Relaxed structures: CaI2 on PdS2

In the stack, the two sheets are strained by up to about 3% to share a cell.

The stack (Ca17I34Pd20S40), relaxed in r2SCAN+rVV10:
111
Lattice="11.9985 0 0 0.2039 24.7723 0 0 0 22.3559" pbc="T T F"
S 5.235 0.289 7
S 2.645 2.028 6.972
S 10.045 2.769 6.982
S 7.462 4.493 6.99
S 2.875 5.247 6.993
S 0.279 6.975 6.999
S 7.707 7.724 7.006
S 5.105 9.466 6.975
S 0.527 10.201 7.008
S 9.929 11.94 6.973
S 5.341 12.676 7.014
S 2.743 14.405 6.995
S 10.16 15.156 7.006
S 7.559 16.883 6.997
S 2.977 17.631 6.994
S 0.382 19.363 6.997
S 7.793 20.105 6.99
S 5.196 21.84 6.995
S 0.624 22.582 7.004
S 10.02 24.319 6.983
Pd 1.234 3.714 7.642
Pd 6.061 6.191 7.637
Pd 7.378 22.29 7.646
Pd 12.199 24.767 7.642
Pd 8.407 1.237 7.659
Pd 4.82 2.474 7.652
Pd 9.637 4.95 7.657
Pd 2.461 7.428 7.651
Pd 10.874 8.672 7.657
Pd 7.284 9.909 7.652
Pd 3.694 11.148 7.666
Pd 0.104 12.386 7.661
Pd 8.517 13.624 7.656
Pd 4.92 14.862 7.662
Pd 1.335 16.1 7.655
Pd 9.739 17.34 7.662
Pd 6.151 18.578 7.66
Pd 2.561 19.815 7.659
Pd 10.972 21.056 7.655
Pd 3.792 23.535 7.657
S 2.175 0.466 8.29
S 11.578 2.182 8.252
S 7.001 2.935 8.32
S 4.412 4.669 8.267
S 11.818 5.397 8.302
S 9.225 7.145 8.303
S 4.647 7.883 8.268
S 2.046 9.614 8.302
S 9.47 10.377 8.291
S 6.87 12.093 8.297
S 2.283 12.847 8.322
S 11.679 14.574 8.302
S 7.103 15.316 8.316
S 4.491 17.052 8.297
S 11.924 17.795 8.313
S 9.312 19.534 8.289
S 4.742 20.272 8.313
S 2.144 22.007 8.302
S 9.554 22.75 8.291
S 6.959 24.474 8.29
I 7.132 1.14 11.817
I 11.372 2.603 11.848
I 3.609 4.037 11.829
I 7.862 5.502 11.784
I 0.119 6.98 11.801
I 4.354 8.431 11.845
I 8.594 9.867 11.824
I 0.849 11.339 11.79
I 5.096 12.798 11.79
I 9.35 14.246 11.782
I 1.605 15.707 11.781
I 5.86 17.169 11.809
I 10.1 18.613 11.823
I 2.342 20.068 11.791
I 6.598 21.539 11.78
I 10.856 22.996 11.813
I 3.095 24.434 11.824
Ca 0.314 0.169 13.588
Ca 4.556 1.625 13.586
Ca 8.799 3.09 13.585
Ca 1.051 4.546 13.589
Ca 5.3 5.997 13.583
Ca 9.546 7.451 13.579
Ca 1.789 8.917 13.583
Ca 6.038 10.374 13.585
Ca 10.286 11.831 13.576
Ca 2.534 13.284 13.572
Ca 6.783 14.741 13.575
Ca 11.032 16.194 13.576
Ca 3.276 17.656 13.575
Ca 7.523 19.117 13.578
Ca 11.773 20.571 13.581
Ca 4.02 22.023 13.578
Ca 8.268 23.483 13.579
I 4.21 15.235 15.349
I 9.737 0.661 15.353
I 1.987 2.117 15.357
I 6.233 3.578 15.354
I 10.478 5.038 15.354
I 2.727 6.492 15.354
I 6.976 7.946 15.353
I 11.221 9.408 15.351
I 3.468 10.867 15.353
I 7.717 12.322 15.351
I 11.964 13.778 15.35
I 8.46 16.69 15.351
I 0.709 18.148 15.351
I 4.954 19.607 15.35
I 9.2 21.063 15.351
I 1.45 22.517 15.354
I 5.697 23.975 15.352
